Relaxed structures: Ca6PtAg

In Ca6PtAg, every Ca atom was replaced by Sr, Cd or Ba. Each began in the structure of Ca6PtAg, and the atoms and the lattice relaxed within its symmetry.

Ca6PtAg (Amm2), relaxed in optPBE-vdW (VASP):
{"group": "Amm2", "cell": {"a": 9.567, "b": 4.175, "c": 12.879}, "sites": [["Ag", "2b", 0.5, 0, 0.8301], ["Ca", "2a", 0, 0, 0.0022], ["Ca", "2b", 0.5, 0, 0.1473], ["Ca", "4c", 0.1784, 0, 0.7294], ["Ca", "4c", 0.3029, 0, 0.4379], ["Pt", "2a", 0, 0, 0.339]]}

Ca6PtAg (Amm2), relaxed in r2SCAN+D3(BJ) (our DFT code):
{"group": "Amm2", "cell": {"a": 9.478, "b": 4.149, "c": 12.825}, "sites": [["Ag", "2b", 0.5, 0, 0.8301], ["Ca", "2a", 0, 0, 0.0013], ["Ca", "2b", 0.5, 0, 0.1484], ["Ca", "4c", 0.1774, 0, 0.7301], ["Ca", "4c", 0.3037, 0, 0.4368], ["Pt", "2a", 0, 0, 0.3396]]}

Ca6PtAg (Amm2), relaxed in LDA (SIESTA):
{"group": "Amm2", "cell": {"a": 9.301, "b": 4.034, "c": 12.38}, "sites": [["Ag", "2b", 0.5, 0, 0.8308], ["Ca", "2a", 0, 0, 0.0046], ["Ca", "2b", 0.5, 0, 0.1465], ["Ca", "4c", 0.1791, 0, 0.7291], ["Ca", "4c", 0.3037, 0, 0.4374], ["Pt", "2a", 0, 0, 0.3382]]}

Sr6PtAg (Amm2), relaxed in PBEsol (our DFT code):
{"group": "Amm2", "cell": {"a": 10.214, "b": 4.304, "c": 13.908}, "sites": [["Ag", "2b", 0.5, 0, 0.8287], ["Pt", "2a", 0, 0, 0.3406], ["Sr", "2a", 0, 0, 0.9937], ["Sr", "2b", 0.5, 0, 0.1559], ["Sr", "4c", 0.1743, 0, 0.7317], ["Sr", "4c", 0.3076, 0, 0.4355]]}

Sr6PtAg (Amm2), relaxed in r2SCAN+D3(BJ) (our DFT code):
{"group": "Amm2", "cell": {"a": 10.316, "b": 4.33, "c": 14.151}, "sites": [["Ag", "2b", 0.5, 0, 0.8285], ["Pt", "2a", 0, 0, 0.3406], ["Sr", "2a", 0, 0, 0.9929], ["Sr", "2b", 0.5, 0, 0.1564], ["Sr", "4c", 0.1735, 0, 0.7313], ["Sr", "4c", 0.3087, 0, 0.4361]]}

Sr6PtAg (Amm2), relaxed in LDA (SIESTA):
{"group": "Amm2", "cell": {"a": 9.926, "b": 4.252, "c": 13.393}, "sites": [["Ag", "2b", 0.5, 0, 0.8282], ["Pt", "2a", 0, 0, 0.3412], ["Sr", "2a", 0, 0, 0.0014], ["Sr", "2b", 0.5, 0, 0.1502], ["Sr", "4c", 0.1769, 0, 0.7307], ["Sr", "4c", 0.3063, 0, 0.4354]]}

Cd6PtAg (started in Amm2), relaxed in PBEsol (our DFT code) (doubtful: it relaxed to a cell whose proportions differ from the given one's by over 8%):
{"group": "P-6m2", "cell": {"a": 4.665, "c": 8.468}, "sites": [["Ag", "1f", "2/3", "1/3", 0.5], ["Cd", "1a", 0, 0, 0], ["Cd", "1b", 0, 0, 0.5], ["Cd", "2h", "1/3", "2/3", 0.3248], ["Cd", "2i", "2/3", "1/3", 0.1683], ["Pt", "1c", "1/3", "2/3", 0]]}

Cd6PtAg (Amm2), relaxed in r2SCAN+D3(BJ) (our DFT code):
{"group": "Amm2", "cell": {"a": 8.489, "b": 4.677, "c": 8.101}, "sites": [["Ag", "2b", 0.5, 0, 0.7484], ["Cd", "2a", 0, 0, 0.0816], ["Cd", "2b", 0.5, 0, 0.0817], ["Cd", "4c", 0.1686, 0, 0.7483], ["Cd", "4c", 0.3245, 0, 0.415], ["Pt", "2a", 0, 0, 0.4149]]}

Cd6PtAg (Amm2), relaxed in LDA (SIESTA):
{"group": "Amm2", "cell": {"a": 8.347, "b": 4.61, "c": 7.978}, "sites": [["Ag", "2b", 0.5, 0, 0.7479], ["Cd", "2a", 0, 0, 0.0819], ["Cd", "2b", 0.5, 0, 0.0813], ["Cd", "4c", 0.1697, 0, 0.7485], ["Cd", "4c", 0.325, 0, 0.4148], ["Pt", "2a", 0, 0, 0.4154]]}

Ba6PtAg (Amm2), unstable to distortion according to a learned potential, relaxed in PBEsol (our DFT code):
{"group": "Amm2", "cell": {"a": 11.017, "b": 4.382, "c": 14.404}, "sites": [["Ag", "2b", 0.5, 0, 0.8331], ["Ba", "2a", 0, 0, 0.9865], ["Ba", "2b", 0.5, 0, 0.1614], ["Ba", "4c", 0.1689, 0, 0.7298], ["Ba", "4c", 0.3138, 0, 0.438], ["Pt", "2a", 0, 0, 0.3365]]}

Ba6PtAg (Amm2), unstable to distortion according to a learned potential, relaxed in optPBE-vdW (VASP):
{"group": "Amm2", "cell": {"a": 11.224, "b": 4.492, "c": 14.692}, "sites": [["Ag", "2b", 0.5, 0, 0.8336], ["Ba", "2a", 0, 0, 0.9879], ["Ba", "2b", 0.5, 0, 0.1595], ["Ba", "4c", 0.1704, 0, 0.7289], ["Ba", "4c", 0.312, 0, 0.4392], ["Pt", "2a", 0, 0, 0.336]]}

Ba6PtAg (Amm2), unstable to distortion according to a learned potential, relaxed in r2SCAN+D3(BJ) (our DFT code):
{"group": "Amm2", "cell": {"a": 11.245, "b": 4.419, "c": 14.838}, "sites": [["Ag", "2b", 0.5, 0, 0.8329], ["Ba", "2a", 0, 0, 0.9831], ["Ba", "2b", 0.5, 0, 0.1641], ["Ba", "4c", 0.1679, 0, 0.7294], ["Ba", "4c", 0.3153, 0, 0.4389], ["Pt", "2a", 0, 0, 0.3365]]}

Ba6PtAg (Amm2), unstable to distortion according to a learned potential, relaxed in HSE06 (our DFT code):
{"group": "Amm2", "cell": {"a": 11.619, "b": 4.478, "c": 15.159}, "sites": [["Ag", "2b", 0.5, 0, 0.8361], ["Ba", "2a", 0, 0, 0.9774], ["Ba", "2b", 0.5, 0, 0.1674], ["Ba", "4c", 0.1664, 0, 0.73], ["Ba", "4c", 0.3159, 0, 0.4394], ["Pt", "2a", 0, 0, 0.3336]]}

Ba6PtAg (Amm2), unstable to distortion according to a learned potential, relaxed in LDA (SIESTA) (doubtful: it relaxed to a cell whose proportions differ from the given one's by over 8%):
{"group": "Amm2", "cell": {"a": 10.45, "b": 4.388, "c": 13.658}, "sites": [["Ag", "2b", 0.5, 0, 0.8295], ["Ba", "2a", 0, 0, 0.0042], ["Ba", "2b", 0.5, 0, 0.1465], ["Ba", "4c", 0.1746, 0, 0.7315], ["Ba", "4c", 0.3094, 0, 0.4347], ["Pt", "2a", 0, 0, 0.3405]]}

Ba6PtAg (Amm2), held on the lattice of Ca6PtAg, relaxed in r2SCAN (our DFT code):
{"group": "Amm2", "cell": {"a": 9.562, "b": 4.168, "c": 13.017}, "sites": [["Ag", "2b", 0.5, 0, 0.836], ["Ba", "2a", 0, 0, 0.0127], ["Ba", "2b", 0.5, 0, 0.1364], ["Ba", "4c", 0.1891, 0, 0.7213], ["Ba", "4c", 0.2992, 0, 0.4477], ["Pt", "2a", 0, 0, 0.3299]]}

Ba6PtAg (Amm2), held on the lattice of Ca6PtAg, relaxed in PBEsol (our DFT code):
{"group": "Amm2", "cell": {"a": 9.456, "b": 4.119, "c": 12.749}, "sites": [["Ag", "2b", 0.5, 0, 0.8361], ["Ba", "2a", 0, 0, 0.014], ["Ba", "2b", 0.5, 0, 0.1367], ["Ba", "4c", 0.1892, 0, 0.7216], ["Ba", "4c", 0.2993, 0, 0.447], ["Pt", "2a", 0, 0, 0.3291]]}

Ba6PtAg (Amm2), held on the lattice of Ca6PtAg, relaxed in r2SCAN+D3(BJ) (our DFT code):
{"group": "Amm2", "cell": {"a": 9.478, "b": 4.149, "c": 12.825}, "sites": [["Ag", "2b", 0.5, 0, 0.8377], ["Ba", "2a", 0, 0, 0.0144], ["Ba", "2b", 0.5, 0, 0.1362], ["Ba", "4c", 0.1906, 0, 0.7195], ["Ba", "4c", 0.2976, 0, 0.4493], ["Pt", "2a", 0, 0, 0.3272]]}

Ba6PtAg (Amm2), held on the lattice of Ca6PtAg, relaxed in LDA (SIESTA):
{"group": "Amm2", "cell": {"a": 9.301, "b": 4.034, "c": 12.381}, "sites": [["Ag", "2b", 0.5, 0, 0.8372], ["Ba", "2a", 0, 0, 0.0199], ["Ba", "2b", 0.5, 0, 0.1346], ["Ba", "4c", 0.1922, 0, 0.7186], ["Ba", "4c", 0.2979, 0, 0.4492], ["Pt", "2a", 0, 0, 0.3258]]}
